Relaxed structures from a DFT study of CO adsorbed on Rh(111)

They can include metastable forms and reference structures, such as a clean host or a free molecule. Learned potentials proposed many of the starting structures, and made any amorphous part.

A slab (CORh64), relaxed in rev-vdW-DF2 with the first 32 atoms held:
66
Lattice="10.7803 0 0 -5.3901 9.336 0 0 0 22.5" pbc="T T F"
Rh 0 1.556 6
Rh 2.695 1.556 6
Rh 5.39 1.556 6
Rh 8.085 1.556 6
Rh -1.347 3.89 6
Rh 1.347 3.89 6
Rh 4.043 3.89 6
Rh 6.738 3.89 6
Rh -2.695 6.224 6
Rh 0 6.224 6
Rh 2.695 6.224 6
Rh 5.39 6.224 6
Rh -4.043 8.558 6
Rh -1.348 8.558 6
Rh 1.348 8.558 6
Rh 4.043 8.558 6
Rh 1.347 0.778 8.2
Rh 4.043 0.778 8.2
Rh 6.738 0.778 8.2
Rh 9.433 0.778 8.2
Rh 0 3.112 8.2
Rh 2.695 3.112 8.2
Rh 5.39 3.112 8.2
Rh 8.085 3.112 8.2
Rh -1.347 5.446 8.2
Rh 1.347 5.446 8.2
Rh 4.043 5.446 8.2
Rh 6.738 5.446 8.2
Rh -2.695 7.78 8.2
Rh 0 7.78 8.2
Rh 2.695 7.78 8.2
Rh 5.39 7.78 8.2
Rh 2.688 0.004 10.364
Rh 5.385 0.005 10.363
Rh 8.079 0.003 10.367
Rh 10.775 0.002 10.364
Rh 1.344 2.337 10.364
Rh 4.043 2.34 10.367
Rh 6.728 2.34 10.363
Rh 9.425 2.338 10.363
Rh -0.006 4.672 10.367
Rh 2.695 4.673 10.363
Rh 5.384 4.672 10.373
Rh 8.075 4.673 10.363
Rh -1.355 7.003 10.363
Rh 1.345 7.004 10.363
Rh 4.038 6.999 10.363
Rh 6.733 6.998 10.367
Rh 5.383 1.528 12.525
Rh -0.01 1.562 12.528
Rh 2.683 1.561 12.531
Rh 8.078 1.56 12.532
Rh -1.355 3.894 12.532
Rh 1.341 3.89 12.53
Rh -2.674 6.244 12.526
Rh -0.01 6.228 12.529
Rh 2.655 6.247 12.526
Rh -4.053 8.566 12.531
Rh -1.356 8.563 12.527
Rh 1.339 8.565 12.529
Rh 4.039 8.563 12.53
Rh 4.005 3.882 12.601
Rh 6.763 3.875 12.604
Rh 5.378 6.26 12.601
C 5.392 4.667 13.943
O 5.383 4.671 15.132

A slab (CORh64), relaxed in rev-vdW-DF2 with the first 32 atoms held:
66
Lattice="10.7803 0 0 -5.3901 9.336 0 0 0 22.5" pbc="T T F"
Rh 0 1.556 6
Rh 2.695 1.556 6
Rh 5.39 1.556 6
Rh 8.085 1.556 6
Rh -1.347 3.89 6
Rh 1.347 3.89 6
Rh 4.043 3.89 6
Rh 6.738 3.89 6
Rh -2.695 6.224 6
Rh 0 6.224 6
Rh 2.695 6.224 6
Rh 5.39 6.224 6
Rh -4.043 8.558 6
Rh -1.348 8.558 6
Rh 1.348 8.558 6
Rh 4.043 8.558 6
Rh 1.347 0.778 8.2
Rh 4.043 0.778 8.2
Rh 6.738 0.778 8.2
Rh 9.433 0.778 8.2
Rh 0 3.112 8.2
Rh 2.695 3.112 8.2
Rh 5.39 3.112 8.2
Rh 8.085 3.112 8.2
Rh -1.347 5.446 8.2
Rh 1.347 5.446 8.2
Rh 4.043 5.446 8.2
Rh 6.738 5.446 8.2
Rh -2.695 7.78 8.2
Rh 0 7.78 8.2
Rh 2.695 7.78 8.2
Rh 5.39 7.78 8.2
Rh 10.775 0.003 10.364
Rh -1.35 2.344 10.367
Rh 1.339 2.344 10.367
Rh 4.037 2.337 10.364
Rh 6.732 2.337 10.364
Rh -2.696 4.673 10.365
Rh -0.005 4.683 10.381
Rh 2.684 4.674 10.364
Rh 5.384 4.671 10.364
Rh -4.04 7.003 10.366
Rh -1.345 7 10.38
Rh 1.331 6.999 10.381
Rh 4.03 7.004 10.367
Rh -2.695 9.333 10.366
Rh -0.005 9.334 10.365
Rh 2.685 9.333 10.367
Rh -0.009 1.558 12.53
Rh 2.687 1.561 12.528
Rh 5.381 1.565 12.529
Rh 8.077 1.561 12.529
Rh -1.367 3.88 12.529
Rh 1.35 3.876 12.531
Rh 4.036 3.893 12.53
Rh 6.726 3.893 12.53
Rh -2.726 6.228 12.532
Rh 2.708 6.228 12.531
Rh 5.382 6.228 12.528
Rh -4.056 8.565 12.53
Rh -1.367 8.582 12.532
Rh 1.347 8.579 12.529
Rh 4.037 8.565 12.53
Rh -0.007 6.228 12.72
C -0.009 6.237 14.554
O -0.009 6.241 15.709

A slab (CORh64), relaxed in rev-vdW-DF2 with the first 32 atoms held:
66
Lattice="10.7803 0 0 -5.3901 9.336 0 0 0 22.5" pbc="T T F"
Rh 0 1.556 6
Rh 2.695 1.556 6
Rh 5.39 1.556 6
Rh 8.085 1.556 6
Rh -1.347 3.89 6
Rh 1.347 3.89 6
Rh 4.043 3.89 6
Rh 6.738 3.89 6
Rh -2.695 6.224 6
Rh 0 6.224 6
Rh 2.695 6.224 6
Rh 5.39 6.224 6
Rh -4.043 8.558 6
Rh -1.348 8.558 6
Rh 1.348 8.558 6
Rh 4.043 8.558 6
Rh 1.347 0.778 8.2
Rh 4.043 0.778 8.2
Rh 6.738 0.778 8.2
Rh 9.433 0.778 8.2
Rh 0 3.112 8.2
Rh 2.695 3.112 8.2
Rh 5.39 3.112 8.2
Rh 8.085 3.112 8.2
Rh -1.347 5.446 8.2
Rh 1.347 5.446 8.2
Rh 4.043 5.446 8.2
Rh 6.738 5.446 8.2
Rh -2.695 7.78 8.2
Rh 0 7.78 8.2
Rh 2.695 7.78 8.2
Rh 5.39 7.78 8.2
Rh 2.694 0.005 10.366
Rh 5.386 -0.001 10.355
Rh 8.076 0.005 10.365
Rh 10.774 0.004 10.36
Rh 1.346 2.338 10.365
Rh 4.042 2.34 10.377
Rh 6.728 2.339 10.374
Rh 9.423 2.339 10.365
Rh -2.697 4.672 10.356
Rh -0.005 4.672 10.366
Rh 2.686 4.673 10.353
Rh 5.385 4.665 10.377
Rh -1.351 7.004 10.367
Rh 1.342 7.005 10.366
Rh 4.039 7.001 10.365
Rh 6.732 7 10.366
Rh 2.657 1.546 12.535
Rh 8.105 1.544 12.536
Rh -0.008 1.561 12.527
Rh -1.36 3.894 12.528
Rh 1.343 3.893 12.527
Rh -2.704 6.226 12.527
Rh -0.006 6.228 12.533
Rh 2.69 6.226 12.527
Rh 5.38 6.261 12.535
Rh -4.048 8.561 12.527
Rh -1.354 8.565 12.528
Rh 1.338 8.567 12.528
Rh 4.034 8.562 12.527
Rh 5.385 1.542 12.605
Rh 4.011 3.908 12.615
Rh 6.747 3.902 12.605
C 5.382 3.117 13.98
O 5.381 3.117 15.167
